Relaxed structures from a DFT study of interstitial H in amorphous In-Ga-Zn oxide (In:Ga:Zn = 3:1:1)

They can include metastable forms and reference structures, such as a clean host or a free molecule. Learned potentials proposed many of the starting structures, and made any amorphous part.

A periodic cell (Ga14HIn42O98Zn14, charge +1), relaxed in r2SCAN:
169
Lattice="13.011 0 0 0 13.011 0 0 0 13.011" pbc="T T T"
Zn 1.065 8.143 0.108
O 5.104 9.777 0.182
In 1.372 2.895 0.426
In 6.047 0.806 0.547
O 12.571 9.402 0.482
O 2.546 4.699 0.715
In 8.812 11.361 0.787
In 11.168 3.388 0.889
Zn 6.558 8.709 0.949
Ga 3.597 10.768 0.863
O 12.782 0.28 1.002
In 4.342 3.573 1.062
O 6.213 5.106 1.124
In 0.25 11.297 1.205
In 7.596 3.483 1.324
Zn 10.917 8.841 1.335
O 9.458 4.573 1.547
O 2.229 11.85 1.493
O 10.061 1.657 1.578
O 4.849 12.31 1.598
O 8.03 9.655 1.74
O 7.669 12.887 1.725
O 10.687 11.313 1.751
O 5.838 2.391 1.86
O 12.953 3.164 1.882
O 1.302 7.553 1.917
O 2.675 2.227 2.042
Zn 11.29 0.28 2.146
In 2.187 5.841 2.486
O 3.407 9.631 2.494
O 5.926 7.745 2.607
In 3.176 0.271 2.665
Ga 5.787 5.916 2.763
O 4.102 5.059 2.907
Zn 8.844 1.214 3.004
O 0.071 10.483 3.147
O 10.471 8.73 3.169
O 7.968 3.125 3.313
In 6.307 12.227 3.276
In 1.607 9.03 3.449
Ga 4.822 9.009 3.414
In 1.109 2.593 3.605
In 8.139 8.862 3.728
In 10.897 10.723 3.775
In 9.673 4.292 3.914
O 1.507 4.58 3.939
O 11.453 5.338 3.865
O 6.099 10.263 3.921
O 8.737 6.713 4.038
O 11.707 12.791 4
Zn 10.674 7.096 4.119
O 4.689 0.252 4.151
O 1.625 0.52 4.198
O 8.903 10.738 4.401
O 7.766 0.32 4.454
O 9.951 2.218 4.546
O 6.126 5.332 4.466
O 1.676 7.258 4.64
In 4.337 4.3 4.948
In 0.495 11.843 4.853
In 0.18 5.713 5.071
O 4.326 8.576 5.119
In 7.686 2.308 5.245
O 3.127 2.582 5.258
O 1.526 10.085 5.359
O 13.007 2.533 5.504
In 11.34 1.129 5.6
Ga 4.442 1.251 5.63
In 7.556 6.211 5.746
O 11.911 7.376 5.716
O 7.27 8.407 5.737
Ga 8.321 11.882 5.712
O 8.542 4.253 5.796
O 11.761 10.64 5.792
O 5.685 2.609 6.016
In 5.648 9.885 6.113
In 2.99 7.563 6.323
In 1.632 1.393 6.379
O 3.631 5.519 6.446
In 0.021 9.039 6.399
O 6.567 11.818 6.352
O 9.867 12.744 6.433
O 0.083 12.998 6.745
O 3.406 0.337 6.891
O 10.927 4.786 7.001
O 0.699 5.203 7.018
O 8.069 2.088 7.343
Ga 9.476 3.666 7.335
O 8.9 10.592 7.281
Ga 10.675 10.988 7.271
O 8.97 6.823 7.361
O 10.815 2.211 7.514
In 12.521 3.561 7.527
O 6.556 5.42 7.507
In 11.058 6.741 7.537
O 1.38 8.066 7.581
O 3.965 10.303 7.555
In 8.213 8.744 7.713
In 2.509 4.545 7.906
O 11.3 9.11 7.881
In 6.424 3.325 8.017
O 4.359 7.566 8.002
O 1.459 2.69 8.079
Ga 3.383 11.944 8.101
O 6.387 9.646 8.181
In 9.48 0.741 8.272
Zn 6.683 11.616 8.276
Ga 5.031 5.937 8.501
Zn 12.975 12.614 8.717
O 4.5 4.106 8.752
O 10.981 12.011 8.842
O 8.631 4.13 8.938
Ga 4.641 9.142 8.934
O 1.831 11.939 9.108
O 4.958 12.28 9.187
In 8.021 6.056 9.307
O 8.049 12.507 9.306
H 4.861 0.179 9.515
O 11.894 6.903 9.507
O 12.287 3.763 9.63
O 2.447 5.82 9.569
In 1.459 7.688 9.611
O 8.75 7.974 9.682
Ga 11.575 8.745 9.65
O 6.407 2.524 10.01
O 6.067 6.36 9.976
O 12.728 0.923 10.14
O 3.405 1.733 10.111
O 3.012 9.037 10.112
O 9.393 1.667 10.249
In 1.354 2.301 10.171
Zn 11.241 2.324 10.335
O 0.211 9.355 10.272
Zn 7.418 0.937 10.529
In 9.513 11.575 10.499
O 5.427 9.275 10.64
Ga 4.713 2.854 10.769
Zn 8.309 3.363 10.821
O 10.506 9.742 10.8
In 1.933 10.775 10.892
In 12.581 5.337 10.979
O 1.23 3.95 11.522
O 8.14 5.186 11.485
O 0.988 6.838 11.644
In 8.652 8.632 11.617
In 5.798 11.059 11.551
In 2.752 5.515 11.689
Zn 3.309 0.552 11.787
O 4.609 4.387 11.805
Ga 4.01 8.729 11.835
Zn 12.088 10.162 11.812
O 7.984 10.571 11.842
O 6.518 12.91 11.801
O 0.255 11.681 11.915
O 3.672 11.707 11.886
In 6.047 5.988 12.034
Ga 12.773 0.502 12.137
O 1.504 1.287 12.133
O 11.522 2.005 12.266
O 4.145 6.993 12.324
O 9.985 12.419 12.294
O 4.5 1.918 12.538
O 11.209 4.95 12.46
Zn 9.615 1.251 12.624
O 7.977 2.349 12.597
O 2.458 9.519 12.69
O 7.387 7.423 12.777
O 10.158 7.863 12.885
In 9.415 5.966 12.978

A periodic cell (Ga14HIn42O98Zn14, charge +1), relaxed in HSE06:
169
Lattice="13.011 0 0 0 13.011 0 0 0 13.011" pbc="T T T"
Zn 1.079 8.136 0.114
O 5.097 9.782 0.194
In 1.399 2.904 0.429
O 12.582 9.406 0.476
In 6.047 0.797 0.563
O 2.584 4.691 0.708
In 8.796 11.343 0.802
In 11.184 3.353 0.866
Ga 3.597 10.767 0.871
O 12.774 0.235 0.981
Zn 6.553 8.692 0.969
In 4.362 3.571 1.072
O 6.208 5.099 1.129
In 0.284 11.283 1.192
In 7.61 3.498 1.327
Zn 10.934 8.82 1.331
O 9.486 4.548 1.522
O 2.244 11.873 1.473
O 10.077 1.642 1.594
O 4.849 12.326 1.612
O 7.654 12.867 1.739
O 5.864 2.399 1.842
O 8.014 9.654 1.765
O 10.655 11.311 1.768
O 12.959 3.126 1.859
O 1.356 7.553 1.925
O 2.681 2.231 2.049
Zn 11.299 0.246 2.142
In 2.2 5.825 2.465
O 3.395 9.669 2.521
O 5.841 7.739 2.59
In 3.167 0.278 2.667
Ga 5.769 5.918 2.759
O 4.095 5.047 2.932
Zn 8.824 1.183 2.993
O 0.099 10.501 3.133
O 10.537 8.734 3.168
O 8.004 3.104 3.306
In 6.285 12.233 3.294
Ga 4.806 9.024 3.431
In 1.605 9.036 3.458
In 1.108 2.603 3.603
In 8.129 8.907 3.756
In 10.918 10.712 3.776
In 9.739 4.18 3.925
O 1.428 4.604 3.881
O 11.414 5.334 3.905
O 6.095 10.268 3.927
O 8.691 6.84 4.045
O 11.716 12.776 4.013
O 4.676 0.272 4.147
Zn 10.632 7.095 4.13
O 1.623 0.532 4.194
O 8.932 10.738 4.418
O 7.747 0.315 4.465
O 6.144 5.335 4.451
O 9.951 2.16 4.565
O 1.638 7.294 4.67
In 0.499 11.851 4.854
In 4.376 4.311 4.971
In 0.173 5.738 5.067
O 4.304 8.606 5.135
In 7.691 2.303 5.244
O 3.127 2.617 5.262
O 1.499 10.095 5.36
O 12.999 2.523 5.496
In 11.351 1.101 5.619
Ga 4.424 1.275 5.621
In 7.572 6.223 5.727
O 11.895 7.37 5.734
Ga 8.328 11.873 5.72
O 8.578 4.255 5.767
O 7.235 8.421 5.772
O 11.764 10.636 5.802
O 5.691 2.612 6.005
In 5.644 9.885 6.129
In 2.979 7.576 6.326
In 1.624 1.415 6.375
O 3.605 5.541 6.412
In 0.017 9.029 6.393
O 6.579 11.796 6.354
O 9.86 12.742 6.452
O 0.091 13.009 6.74
O 3.387 0.352 6.871
O 0.697 5.174 6.982
O 10.918 4.789 7.079
O 8.065 2.102 7.335
Ga 9.467 3.663 7.337
O 8.908 10.575 7.284
Ga 10.677 10.974 7.281
O 8.962 6.841 7.364
O 10.812 2.209 7.513
In 12.518 3.563 7.535
O 6.563 5.422 7.462
In 11.041 6.752 7.544
O 1.373 8.067 7.583
O 3.971 10.32 7.563
In 8.188 8.75 7.719
In 2.507 4.562 7.884
O 11.315 9.108 7.889
In 6.425 3.34 8.02
O 4.335 7.564 8.021
O 1.464 2.705 8.075
Ga 3.38 11.962 8.088
O 6.377 9.653 8.199
In 9.471 0.743 8.273
Zn 6.669 11.626 8.282
Ga 5.06 5.947 8.465
O 4.502 4.139 8.689
Zn 12.98 12.612 8.717
O 10.976 12.005 8.848
O 8.585 4.135 8.921
Ga 4.63 9.153 8.936
O 1.837 11.927 9.101
O 4.949 12.335 9.148
In 8.037 6.064 9.301
O 8.06 12.499 9.314
H 4.85 0.231 9.467
O 11.865 6.894 9.513
O 12.32 3.746 9.64
O 2.371 5.791 9.567
In 1.47 7.69 9.608
O 8.729 7.979 9.684
Ga 11.581 8.737 9.653
O 6.396 2.514 10.004
O 6.09 6.33 9.953
O 12.76 0.927 10.141
O 3.401 1.763 10.128
O 3.003 9.037 10.113
O 9.389 1.683 10.227
In 1.358 2.325 10.169
Zn 11.254 2.303 10.333
O 0.216 9.335 10.273
Zn 7.42 0.927 10.539
In 9.506 11.551 10.503
O 5.399 9.309 10.643
Ga 4.729 2.83 10.811
Zn 8.302 3.367 10.818
O 10.511 9.733 10.803
In 1.95 10.776 10.883
In 12.611 5.333 10.964
O 1.244 3.951 11.537
O 8.168 5.202 11.481
O 0.998 6.829 11.644
In 8.642 8.611 11.62
In 5.805 11.053 11.592
In 2.761 5.508 11.67
Zn 3.305 0.555 11.789
O 4.622 4.388 11.794
Ga 4.007 8.736 11.836
Zn 12.109 10.159 11.799
O 6.519 12.904 11.821
O 7.981 10.544 11.852
O 0.278 11.676 11.894
O 3.677 11.708 11.873
In 6.048 5.993 12.014
Ga 12.8 0.497 12.131
O 1.508 1.305 12.141
O 11.514 1.971 12.261
O 4.144 6.989 12.273
O 9.926 12.402 12.295
O 11.255 4.927 12.452
Zn 9.613 1.236 12.644
O 4.509 1.914 12.555
O 7.995 2.368 12.603
O 7.343 7.44 12.749
O 2.466 9.525 12.691
O 10.125 7.841 12.9
In 9.471 5.927 12.953

A periodic cell (Ga14HIn42O98Zn14, charge -1), relaxed in r2SCAN:
169
Lattice="13.011 0 0 0 13.011 0 0 0 13.011" pbc="T T T"
Zn 1.088 8.158 0.109
O 5.118 9.774 0.155
H 10.234 10.098 0.299
In 6.12 0.829 0.431
In 1.385 2.886 0.48
O 12.623 9.407 0.481
O 2.593 4.682 0.752
Ga 3.656 10.811 0.847
In 8.849 11.28 0.772
In 11.177 3.386 0.882
Zn 6.554 8.669 0.922
O 12.748 0.175 0.986
In 4.401 3.529 1.052
O 6.243 5.033 1.113
Zn 10.843 8.776 1.17
In 0.378 11.263 1.159
In 7.675 3.367 1.421
O 9.491 4.591 1.535
O 2.281 11.872 1.515
O 9.986 1.761 1.593
O 4.846 12.316 1.565
O 7.583 12.788 1.632
O 7.92 9.659 1.821
O 5.855 2.301 1.879
O 12.924 2.996 1.935
O 1.354 7.534 1.905
O 2.704 2.222 2.067
Zn 11.453 0.563 2.253
O 10.133 12.031 2.301
In 2.281 5.849 2.524
O 5.82 7.691 2.524
O 3.41 9.654 2.503
In 3.245 0.287 2.675
Ga 5.826 5.861 2.749
Zn 8.998 0.622 2.877
O 4.155 4.957 2.926
O 10.536 8.811 3.054
O 0.038 10.538 3.122
In 6.277 12.17 3.205
O 7.796 3.524 3.433
In 1.59 9.034 3.414
Ga 4.812 8.97 3.411
In 1.173 2.564 3.667
O 11.461 5.387 3.845
In 8.142 8.875 3.756
In 10.915 10.796 3.777
In 9.675 4.352 3.869
O 1.473 4.572 3.893
O 6.079 10.233 3.942
O 8.795 6.773 4.023
Zn 10.727 7.182 4.037
O 11.893 12.919 4.073
O 4.736 0.228 4.173
O 1.743 0.509 4.254
O 7.785 0.24 4.395
O 9.927 2.22 4.456
O 6.069 5.525 4.528
O 1.726 7.227 4.581
O 8.991 10.607 4.601
In 0.551 11.871 4.889
In 4.435 4.28 4.981
In 0.191 5.726 5.04
In 7.803 2.278 5.108
O 4.317 8.566 5.131
O 3.174 2.58 5.288
O 1.517 10.057 5.311
O 0.047 2.513 5.546
In 11.323 1.185 5.609
Ga 4.512 1.251 5.642
In 7.618 6.223 5.735
O 11.939 7.409 5.674
O 7.292 8.396 5.745
Ga 8.319 11.876 5.728
O 8.608 4.288 5.805
O 11.771 10.692 5.813
O 5.762 2.635 5.937
In 5.646 9.857 6.124
In 2.979 7.529 6.306
In 1.724 1.362 6.45
O 3.638 5.499 6.441
In 0.012 9.079 6.407
O 6.588 11.771 6.364
O 9.856 12.755 6.444
O 0.196 12.972 6.804
O 3.561 0.396 6.996
O 0.723 5.222 6.982
O 10.974 4.801 7.079
O 8.098 2.059 7.241
Ga 9.506 3.678 7.316
Ga 10.668 11.048 7.293
O 9.018 6.796 7.357
O 8.905 10.595 7.436
O 10.837 2.227 7.479
In 12.569 3.56 7.516
O 6.566 5.443 7.479
In 11.106 6.773 7.519
O 1.377 8.075 7.56
O 4.011 10.365 7.612
In 8.269 8.7 7.725
In 6.505 3.344 7.932
In 2.522 4.555 7.912
O 11.313 9.09 7.864
O 4.275 7.535 8.038
O 1.487 2.708 8.085
O 6.398 9.496 8.161
In 9.476 0.793 8.322
Zn 6.771 11.44 8.275
Ga 3.637 12.058 8.302
Ga 5.072 5.952 8.486
O 4.525 4.124 8.752
O 11.016 12.056 8.847
Zn 0.038 12.622 8.752
O 8.559 4.062 8.879
Ga 4.62 9.13 8.935
O 1.976 12.016 9.18
In 8.048 5.995 9.345
O 5.219 12.205 9.337
O 8.03 12.559 9.252
O 11.967 6.926 9.494
O 12.398 3.751 9.638
O 2.32 5.763 9.607
In 1.431 7.686 9.601
Ga 11.585 8.773 9.648
O 8.813 7.891 9.699
O 6.352 2.491 9.916
Zn 6.474 0.587 10.011
O 6.086 6.364 9.97
O 3.324 1.834 10.104
O 2.987 9.012 10.128
O 12.758 0.929 10.156
In 1.3 2.377 10.21
O 9.508 1.708 10.257
O 0.211 9.377 10.274
Zn 11.279 2.372 10.378
In 9.425 11.659 10.523
Ga 4.662 2.955 10.647
O 5.406 9.221 10.63
O 10.491 9.797 10.725
Zn 8.178 3.111 10.804
In 1.938 10.771 10.893
In 12.598 5.364 10.984
O 8.067 5.03 11.43
In 5.773 11.057 11.459
O 1.196 3.978 11.623
In 8.751 8.635 11.619
Zn 3.326 0.589 11.712
In 2.736 5.527 11.734
O 0.992 6.856 11.67
O 4.591 4.417 11.764
Ga 4.011 8.724 11.848
O 7.956 10.527 11.763
O 6.629 12.856 11.756
Zn 11.993 10.216 11.854
O 0.26 11.67 11.899
O 3.667 11.734 11.9
In 6.059 5.966 12.035
Ga 12.78 0.492 12.135
O 1.511 1.292 12.17
O 11.565 1.987 12.3
O 4.154 6.989 12.348
O 10.033 12.429 12.303
O 11.178 4.85 12.371
O 4.545 1.941 12.472
Zn 9.588 1.24 12.595
O 7.923 2.295 12.665
O 10.265 7.652 12.713
O 2.473 9.542 12.705
O 7.446 7.386 12.757
In 9.357 5.847 12.873

A periodic cell (Ga14HIn42O98Zn14, charge -1), relaxed in HSE06:
169
Lattice="13.011 0 0 0 13.011 0 0 0 13.011" pbc="T T T"
Zn 1.093 8.159 0.108
O 5.107 9.785 0.162
H 10.21 10.089 0.29
In 6.129 0.841 0.445
In 1.408 2.905 0.48
O 12.63 9.417 0.465
O 2.625 4.685 0.744
Ga 3.654 10.828 0.844
In 8.85 11.268 0.8
In 11.193 3.361 0.858
Zn 6.551 8.671 0.935
O 12.725 0.131 0.966
In 4.412 3.543 1.043
O 6.221 5.047 1.12
In 0.402 11.251 1.148
Zn 10.858 8.773 1.169
In 7.664 3.408 1.413
O 9.505 4.567 1.505
O 2.286 11.901 1.492
O 10.031 1.752 1.618
O 4.844 12.34 1.574
O 7.575 12.785 1.644
O 7.904 9.669 1.847
O 5.861 2.334 1.86
O 12.937 2.989 1.909
O 1.389 7.54 1.907
O 2.704 2.232 2.074
Zn 11.461 0.519 2.261
O 10.12 12.014 2.333
In 2.269 5.841 2.51
O 5.761 7.708 2.525
O 3.39 9.691 2.52
In 3.237 0.299 2.673
Ga 5.789 5.889 2.742
Zn 8.994 0.622 2.887
O 4.13 4.99 2.958
O 10.623 8.81 3.053
O 0.069 10.55 3.111
In 6.264 12.185 3.213
O 7.894 3.402 3.413
In 1.584 9.037 3.42
Ga 4.787 9 3.422
In 1.172 2.575 3.663
O 1.398 4.59 3.843
In 8.097 8.915 3.788
In 10.933 10.774 3.786
In 9.754 4.198 3.879
O 11.419 5.37 3.889
O 6.063 10.251 3.949
O 8.745 6.89 4.028
Zn 10.677 7.171 4.042
O 11.904 12.893 4.09
O 4.729 0.252 4.163
O 1.742 0.521 4.252
O 7.776 0.224 4.41
O 9.956 2.145 4.505
O 6.126 5.46 4.482
O 1.696 7.247 4.597
O 9.014 10.589 4.622
In 0.564 11.87 4.889
In 4.463 4.293 4.993
In 0.178 5.744 5.038
In 7.811 2.248 5.133
O 4.296 8.587 5.138
O 3.181 2.61 5.284
O 1.492 10.056 5.315
O 0.05 2.506 5.541
In 11.361 1.135 5.65
Ga 4.499 1.27 5.632
In 7.637 6.217 5.709
O 11.922 7.396 5.69
Ga 8.327 11.859 5.735
O 8.654 4.281 5.777
O 7.243 8.395 5.774
O 11.774 10.684 5.828
O 5.769 2.629 5.942
In 5.635 9.854 6.141
In 2.969 7.536 6.303
In 1.722 1.383 6.443
O 3.622 5.511 6.415
In 0.003 9.062 6.401
O 6.6 11.744 6.367
O 9.85 12.742 6.469
O 0.199 12.99 6.795
O 3.546 0.406 6.976
O 0.723 5.194 6.95
O 8.101 2.07 7.249
O 10.966 4.801 7.17
Ga 9.503 3.669 7.321
Ga 10.665 11.028 7.306
O 6.556 5.432 7.423
O 9.002 6.807 7.354
O 8.909 10.568 7.447
O 10.844 2.22 7.482
In 12.569 3.561 7.522
In 11.083 6.781 7.526
O 1.37 8.069 7.555
O 4.013 10.374 7.612
In 8.234 8.695 7.728
In 6.503 3.356 7.934
In 2.52 4.573 7.899
O 11.325 9.08 7.869
O 4.263 7.533 8.043
O 1.496 2.724 8.077
O 6.385 9.5 8.178
In 9.476 0.786 8.328
Zn 6.763 11.444 8.28
Ga 3.636 12.068 8.287
Ga 5.092 5.958 8.454
O 4.524 4.147 8.722
Zn 0.042 12.619 8.752
O 8.524 4.074 8.861
Ga 4.608 9.135 8.934
O 11.016 12.047 8.851
O 1.982 12.004 9.169
In 8.066 5.999 9.344
O 5.214 12.228 9.314
O 8.043 12.551 9.264
O 11.945 6.917 9.498
O 12.43 3.738 9.646
O 2.276 5.757 9.596
In 1.436 7.693 9.594
Ga 11.586 8.764 9.649
O 8.8 7.891 9.7
O 6.343 2.492 9.907
O 6.11 6.343 9.94
Zn 6.477 0.581 10.016
O 3.318 1.86 10.12
O 2.975 9.017 10.123
O 12.791 0.935 10.158
O 9.511 1.734 10.229
In 1.306 2.396 10.207
O 0.212 9.362 10.269
Zn 11.296 2.352 10.372
In 9.411 11.633 10.535
O 5.376 9.251 10.631
Ga 4.67 2.955 10.659
O 10.493 9.789 10.725
Zn 8.173 3.109 10.806
In 1.951 10.777 10.883
In 12.625 5.361 10.969
O 8.088 5.043 11.432
In 5.772 11.056 11.482
O 1.218 3.984 11.628
In 8.741 8.625 11.62
Zn 3.329 0.604 11.724
O 4.603 4.433 11.746
In 2.744 5.531 11.713
O 1.002 6.85 11.664
Ga 4.003 8.737 11.849
Zn 12.016 10.219 11.83
O 7.944 10.511 11.761
O 6.59 12.86 11.768
O 0.28 11.674 11.876
O 3.665 11.741 11.893
In 6.061 5.985 12.008
Ga 12.808 0.494 12.134
O 1.515 1.314 12.184
O 11.556 1.961 12.292
O 4.154 6.994 12.303
O 9.972 12.417 12.312
O 11.227 4.849 12.373
O 4.559 1.958 12.477
Zn 9.591 1.232 12.627
O 7.937 2.307 12.682
O 7.409 7.406 12.735
O 10.229 7.645 12.727
O 2.474 9.552 12.7
In 9.402 5.819 12.854

A periodic cell (Ga14In42O98Zn14), relaxed in r2SCAN:
168
Lattice="13.011 0 0 0 13.011 0 0 0 13.011" pbc="T T T"
Zn 1.012 8.206 0.109
O 5.102 9.784 0.177
In 6.077 0.844 0.449
In 1.359 2.923 0.489
O 12.463 9.479 0.458
O 2.563 4.716 0.758
In 8.731 11.338 0.76
In 11.143 3.39 0.865
Zn 6.561 8.682 0.909
Ga 3.635 10.818 0.874
O 12.756 0.215 0.992
In 4.369 3.559 1.053
O 6.221 5.045 1.113
In 0.345 11.29 1.166
Zn 10.933 8.587 1.282
In 7.642 3.376 1.414
O 9.465 4.588 1.532
O 9.984 1.732 1.595
O 2.256 11.86 1.554
O 4.819 12.329 1.59
O 8.085 9.575 1.7
O 7.545 12.823 1.68
O 5.814 2.328 1.885
O 12.888 3.034 1.929
O 1.239 7.565 1.905
O 2.674 2.246 2.074
Zn 11.428 0.533 2.243
O 10.15 11.939 2.202
In 2.23 5.894 2.521
O 5.887 7.722 2.548
O 3.397 9.619 2.492
In 3.206 0.311 2.682
Ga 5.813 5.884 2.745
Zn 8.996 0.632 2.902
O 4.12 5.029 2.924
O 10.586 8.786 3.095
O 0.026 10.542 3.115
In 6.235 12.211 3.257
O 7.811 3.469 3.425
In 1.571 9.047 3.422
Ga 4.811 8.977 3.404
In 1.13 2.585 3.664
In 8.099 8.879 3.734
In 10.901 10.785 3.772
In 9.691 4.277 3.869
O 1.452 4.589 3.888
O 11.43 5.372 3.876
O 6.118 10.221 3.881
O 8.752 6.814 4.016
Zn 10.675 7.155 4.108
O 11.833 12.886 4.064
O 4.686 0.244 4.195
O 1.695 0.527 4.257
O 7.78 0.226 4.416
O 9.912 2.166 4.458
O 6.069 5.496 4.511
O 1.728 7.228 4.567
O 8.966 10.607 4.559
In 0.524 11.871 4.886
In 4.398 4.301 4.968
In 0.177 5.731 5.049
In 7.774 2.264 5.124
O 4.301 8.591 5.123
O 3.144 2.602 5.294
O 1.494 10.062 5.318
O 0.012 2.517 5.545
In 11.313 1.159 5.629
Ga 4.478 1.279 5.66
In 7.606 6.21 5.726
O 11.928 7.404 5.695
Ga 8.312 11.842 5.742
O 8.605 4.271 5.797
O 7.26 8.393 5.753
O 11.752 10.687 5.82
O 5.738 2.646 5.946
In 5.637 9.841 6.136
In 2.968 7.541 6.306
In 1.693 1.373 6.446
In 13.003 9.084 6.422
O 6.565 11.749 6.354
O 3.632 5.514 6.453
O 9.842 12.742 6.459
O 0.154 12.983 6.801
O 3.53 0.41 7.005
O 0.702 5.228 6.99
O 10.95 4.797 7.095
O 8.069 2.049 7.253
Ga 9.487 3.67 7.323
Ga 10.654 11.038 7.304
O 9 6.788 7.353
O 8.885 10.586 7.399
O 10.812 2.219 7.495
In 12.547 3.561 7.52
O 6.56 5.433 7.478
In 11.089 6.766 7.533
O 1.366 8.083 7.563
O 4.01 10.375 7.632
In 8.25 8.692 7.713
In 6.478 3.336 7.942
In 2.502 4.569 7.918
O 11.279 9.092 7.88
O 4.266 7.547 8.04
O 1.465 2.718 8.084
O 6.393 9.496 8.185
In 9.443 0.783 8.324
Zn 6.727 11.447 8.276
Ga 3.622 12.071 8.306
Ga 5.065 5.958 8.474
O 4.507 4.135 8.765
Zn 0.025 12.629 8.754
O 8.549 4.042 8.896
O 10.992 12.038 8.87
Ga 4.613 9.132 8.951
O 1.959 12.023 9.179
In 8.039 5.981 9.339
O 8.007 12.533 9.265
O 5.2 12.219 9.362
O 11.941 6.93 9.508
O 12.369 3.745 9.647
O 2.278 5.774 9.616
In 1.405 7.702 9.606
O 8.828 7.879 9.691
Ga 11.537 8.767 9.664
O 6.335 2.491 9.931
Zn 6.477 0.59 10.048
O 6.081 6.375 9.961
O 3.301 1.845 10.104
O 2.973 9.017 10.145
O 12.749 0.93 10.164
In 1.281 2.4 10.209
O 9.486 1.653 10.286
O 0.176 9.403 10.255
Zn 11.252 2.354 10.358
In 9.418 11.66 10.525
Ga 4.638 2.969 10.641
O 5.392 9.233 10.654
Zn 8.169 3.101 10.823
O 10.458 9.79 10.776
In 1.944 10.788 10.891
In 12.576 5.37 10.983
O 8.06 5.032 11.438
In 5.728 11.079 11.466
O 1.166 4.001 11.629
In 8.676 8.62 11.594
Zn 3.305 0.609 11.714
In 2.702 5.554 11.74
O 0.952 6.891 11.678
O 4.553 4.426 11.767
Zn 12.023 10.281 11.771
O 7.955 10.529 11.825
O 6.644 12.844 11.796
Ga 3.985 8.73 11.869
O 0.287 11.7 11.916
O 3.649 11.752 11.923
In 6.03 5.956 12.021
Ga 12.792 0.522 12.14
O 1.503 1.331 12.176
O 11.522 1.981 12.291
O 11.156 4.908 12.393
O 4.136 6.997 12.36
O 10.034 12.334 12.355
O 4.531 1.953 12.471
Zn 9.591 1.2 12.605
O 7.923 2.273 12.677
O 7.414 7.37 12.745
O 2.431 9.555 12.719
O 10.193 7.743 12.788
In 9.325 5.879 12.894
